Relaxed structures: Fd-3m LaNi2(111) on P6/mmm FeSn(0001)

1 cell of LaNi2(111) on 1 of FeSn(0001), with [1-10] along [11-20]; the film is strained by +2.8% and +2.8% in the plane and −3.0% along its normal. The learned potential PET-MAD placed the film on the substrate, for up to three pairs of terminations. DFT then relaxed up to 6 Å on each side of the interface, with the rest of the substrate held and the rest of the film rigid, and the same atoms of each slab alone.

The interface (9 Fe, 6 La, 12 Ni and 9 Sn atoms), relaxed in r2SCAN+rVV10:
36
Lattice="5.2901 0 0 -2.645 4.5813 0 0 0 38.4" pbc="T T F"
Sn 0 3.054 6.591
Sn 0 0 8.831
Fe 2.645 0 8.831
Fe -1.323 2.291 8.831
Fe 1.323 2.291 8.831
Sn 2.645 1.527 11.071
Sn 0 3.054 11.071
Sn 0 0 13.311
Fe 2.645 0 13.311
Fe -1.323 2.291 13.311
Fe 1.323 2.291 13.311
Sn 2.647 1.526 15.6
Sn -0.002 3.055 15.56
Sn 5.286 0.002 17.205
Fe -1.27 2.324 17.892
Fe 1.268 2.322 17.897
Fe -0.004 4.519 17.892
Sn 2.643 1.528 20.03
Ni -0.001 3.056 20.118
La 0 0 20.398
Ni 2.641 0 22.173
Ni -1.324 2.295 22.173
Ni 1.318 2.294 22.176
La 5.279 0.008 23.681
Ni 2.636 1.533 24.225
La -0.006 3.059 24.677
Ni 3.95 0.774 26.247
Ni 2.636 3.062 26.249
Ni 1.318 0.765 26.252
La -0.009 3.053 27.812
Ni 5.283 0.001 28.265
La 2.638 1.526 28.681
Ni -0.005 1.496 30.286
Ni -1.362 3.841 30.283
Ni 1.347 3.843 30.286
La 2.629 1.549 31.75

The slab of P6/mmm FeSn(0001) alone (9 Fe and 9 Sn atoms), relaxed in r2SCAN+rVV10:
18
Lattice="5.2901 0 0 -2.645 4.5813 0 0 0 26.88" pbc="T T F"
Sn 0 3.054 6.72
Sn 0 0 8.96
Fe 2.645 0 8.96
Fe -1.323 2.291 8.96
Fe 1.323 2.291 8.96
Sn 2.645 1.527 11.2
Sn 0 3.054 11.2
Sn 0 0 13.44
Fe 2.645 0 13.44
Fe -1.323 2.291 13.44
Fe 1.323 2.291 13.44
Sn 2.633 1.534 15.692
Sn 0.005 3.051 15.708
Fe 2.638 0.017 17.91
Fe 1.33 2.286 17.92
Fe 3.949 2.288 17.91
Sn 5.285 0.003 18.274
Sn 2.646 1.526 20.127

The strained slab of Fd-3m LaNi2(111) alone (6 La and 12 Ni atoms), relaxed in r2SCAN+rVV10:
18
Lattice="5.2901 0 0 -2.645 4.5813 0 0 0 25.6" pbc="T T F"
La 5.174 0.046 7.063
Ni -0.013 3.059 7.228
Ni 2.608 0.112 8.894
Ni 1.387 2.247 8.896
Ni 3.852 2.259 8.894
La 5.271 0.01 10.382
Ni 2.628 1.537 10.934
La -0.01 3.06 11.333
Ni 1.311 0.769 12.934
Ni 3.943 0.778 12.928
Ni 2.629 3.066 12.93
La -0.016 3.057 14.493
Ni 5.276 0.005 14.947
La 2.632 1.53 15.362
Ni -0.012 1.5 16.967
Ni -1.368 3.845 16.964
Ni 1.34 3.847 16.967
La 2.622 1.553 18.431

The interface (9 Fe, 6 La, 12 Ni and 9 Sn atoms), relaxed in r2SCAN+rVV10:
36
Lattice="5.2901 0 0 -2.645 4.5813 0 0 0 38.4" pbc="T T F"
Sn 2.645 1.527 6.783
Sn 0 3.054 6.783
Sn 0 0 9.023
Fe 2.645 0 9.023
Fe -1.323 2.291 9.023
Fe 1.323 2.291 9.023
Sn 2.645 1.527 11.263
Sn 0 3.054 11.263
Sn 0 0 13.503
Fe 2.645 0 13.503
Fe -1.323 2.291 13.503
Fe 1.323 2.291 13.503
Sn 2.642 1.526 15.748
Sn 0.002 3.052 15.779
Fe 2.638 0.062 17.981
Fe 1.373 2.257 17.992
Fe 3.908 2.26 17.978
Sn 5.279 0 18.709
Ni 2.625 1.529 20.117
La -0.026 3.06 20.515
Ni 1.256 0.748 22.057
Ni 3.976 0.743 22.064
Ni 2.611 3.093 22.059
La -0.039 3.062 23.631
Ni 5.258 0.003 24.097
La 2.618 1.529 24.495
Ni -0.033 1.532 26.116
Ni -1.363 3.825 26.113
Ni 1.295 3.816 26.119
La 2.613 1.522 27.678
Ni -0.031 3.052 28.132
La 2.615 4.577 28.548
Ni 1.26 2.311 30.15
Ni -1.321 2.312 30.152
Ni -0.028 4.547 30.153
La 5.25 0.018 31.616

The slab of P6/mmm FeSn(0001) alone (9 Fe and 9 Sn atoms), relaxed in r2SCAN+rVV10:
18
Lattice="5.2901 0 0 -2.645 4.5813 0 0 0 25.6" pbc="T T F"
Sn 2.645 1.527 7.2
Sn 0 3.054 7.2
Sn 0 0 9.44
Fe 2.645 0 9.44
Fe -1.323 2.291 9.44
Fe 1.323 2.291 9.44
Sn 2.645 1.527 11.68
Sn 0 3.054 11.68
Sn 0 0 13.92
Fe 2.645 0 13.92
Fe -1.323 2.291 13.92
Fe 1.323 2.291 13.92
Sn 2.641 1.53 16.179
Sn 0.002 3.055 16.179
Fe 2.643 0.004 18.438
Fe -1.325 2.294 18.388
Fe 1.322 2.294 18.43
Sn -0.002 0.004 18.855

The interface (9 Fe, 6 La, 12 Ni and 9 Sn atoms), relaxed in r2SCAN+rVV10:
36
Lattice="5.2901 0 0 -2.645 4.5813 0 0 0 38.4" pbc="T T F"
Sn 0 3.054 6.554
Sn 0 0 8.794
Fe 2.645 0 8.794
Fe -1.323 2.291 8.794
Fe 1.323 2.291 8.794
Sn 2.645 1.527 11.034
Sn 0 3.054 11.034
Sn 0 0 13.274
Fe 2.645 0 13.274
Fe -1.323 2.291 13.274
Fe 1.323 2.291 13.274
Sn 2.638 1.53 15.533
Sn 0 3.053 15.507
Fe -1.304 2.298 17.741
Fe 1.303 2.299 17.743
Fe 0 4.557 17.741
Sn 2.645 4.578 17.961
Sn 2.642 1.524 20.009
La -0.004 3.051 20.469
Ni 1.242 0.707 22.096
Ni 4.052 0.707 22.091
Ni 2.647 3.141 22.096
La 0.005 3.043 23.658
Ni 2.65 4.57 24.134
La 2.655 1.513 24.546
Ni 0.014 1.512 26.148
Ni -1.317 3.805 26.146
Ni 1.341 3.796 26.151
La 2.661 1.5 27.728
Ni 0.014 3.033 28.115
La -2.629 4.553 28.671
Ni -1.212 2.324 30.16
Ni 1.239 2.322 30.163
Ni 0.016 4.454 30.166
Ni 2.666 1.522 31.818
La -2.627 4.56 31.901

The strained slab of Fd-3m LaNi2(111) alone (6 La and 12 Ni atoms), relaxed in r2SCAN+rVV10:
18
Lattice="5.2901 0 0 -2.645 4.5813 0 0 0 25.6" pbc="T T F"
La 0.016 3.899 7.112
Ni 4.034 0.872 8.65
Ni 2.643 3.125 8.648
Ni 1.269 0.852 8.653
La 0.013 3.02 10.205
Ni 2.651 4.56 10.672
La 2.66 1.499 11.169
Ni 0.005 1.523 12.706
Ni -1.326 3.816 12.704
Ni 1.332 3.807 12.71
La 2.651 1.511 14.286
Ni 0.005 3.044 14.673
La 2.652 4.564 15.229
Ni -1.221 2.335 16.718
Ni 1.229 2.333 16.721
Ni 0.006 4.465 16.725
Ni 2.656 1.532 18.376
La -2.637 4.571 18.459
